Relaxed structures: AlAs0.5625P0.4375/AlAs on GaAs(001)

Each layer is strained to the substrate's lattice, and an alloy is one quasirandom cell.

A superlattice of the two layers (Al48As39P9), relaxed in r2SCAN:
96
Lattice="7.9917 0 0 0 7.9917 0 0 0 33.5275" pbc="T T T"
Al 3.994 3.995 0.646
Al 4.034 0 0.685
Al 0.002 4.008 0.662
Al 7.952 7.98 0.701
As 2.006 4.005 2.076
As 5.987 4.003 2.055
As 2.005 7.983 2.074
P 5.986 7.983 2.055
Al 5.991 1.955 3.406
Al 5.955 6.034 3.438
Al 2 1.996 3.473
Al 2.04 5.997 3.505
P 4.023 6.001 4.833
As 7.969 6 4.845
As 4.02 1.992 4.851
As 7.966 1.991 4.851
Al 4.049 4.047 6.205
Al 4.043 7.941 6.215
Al 7.938 3.999 6.255
Al 7.944 7.988 6.264
As 2.013 4.012 7.596
P 5.977 4.011 7.602
As 2.013 7.976 7.596
P 5.977 7.976 7.603
Al 5.946 1.998 8.902
Al 5.989 5.994 8.946
Al 2.048 1.992 8.981
Al 2.001 6 9.026
P 4.022 1.99 10.306
As 7.968 1.991 10.305
P 4.02 6.001 10.304
P 7.967 6.002 10.302
Al 4.011 3.998 11.606
Al 4.047 7.988 11.639
Al 7.978 4.046 11.652
Al 7.939 7.942 11.684
As 2.014 4.013 13.025
As 2.013 7.975 13.021
P 5.977 7.974 13.042
As 5.978 4.011 13.051
Al 2 1.995 14.409
Al 5.991 1.952 14.385
Al 5.939 6.037 14.439
Al 2.053 5.998 14.463
As 4.002 1.99 15.814
As 7.985 1.989 15.81
P 4.003 6.003 15.831
As 7.986 6.002 15.808
Al 4.005 4.033 17.184
Al 7.983 3.999 17.213
Al 0.001 7.988 17.23
Al 3.995 7.955 17.201
As 2.006 4.003 18.609
As 5.986 4.003 18.626
As 2.006 7.985 18.63
As 5.986 7.985 18.63
Al 2.007 2.002 20.03
Al 5.985 1.999 20.035
Al 1.999 5.99 20.044
Al 5.993 5.993 20.048
As 0.001 2 21.444
As 3.995 2 21.459
As 0.001 5.992 21.46
As 3.995 5.992 21.462
Al 0.001 0.003 22.868
Al 3.995 0.001 22.874
Al 0 3.993 22.87
Al 3.996 3.995 22.876
As 1.997 0.001 24.289
As 5.995 0.001 24.288
As 1.997 3.995 24.289
As 5.995 3.995 24.289
Al 1.998 1.998 25.705
Al 5.994 1.999 25.706
Al 1.997 5.994 25.704
Al 5.994 5.993 25.705
As 0.001 2 27.121
As 3.995 2 27.121
As 0.001 5.992 27.121
As 3.995 5.992 27.122
Al 0 0 28.532
Al 3.996 0.002 28.534
Al 0.003 3.996 28.54
Al 3.993 3.994 28.542
As 1.996 0.002 29.947
As 5.995 0.002 29.948
As 1.997 3.994 29.967
As 5.995 3.994 29.951
Al 1.991 1.987 31.379
Al 6.001 1.997 31.369
Al 1.998 6.005 31.37
Al 5.994 5.995 31.359
As 4.001 1.987 32.78
As 7.987 1.988 32.802
As 4.001 6.004 32.778
As 7.987 6.005 32.78
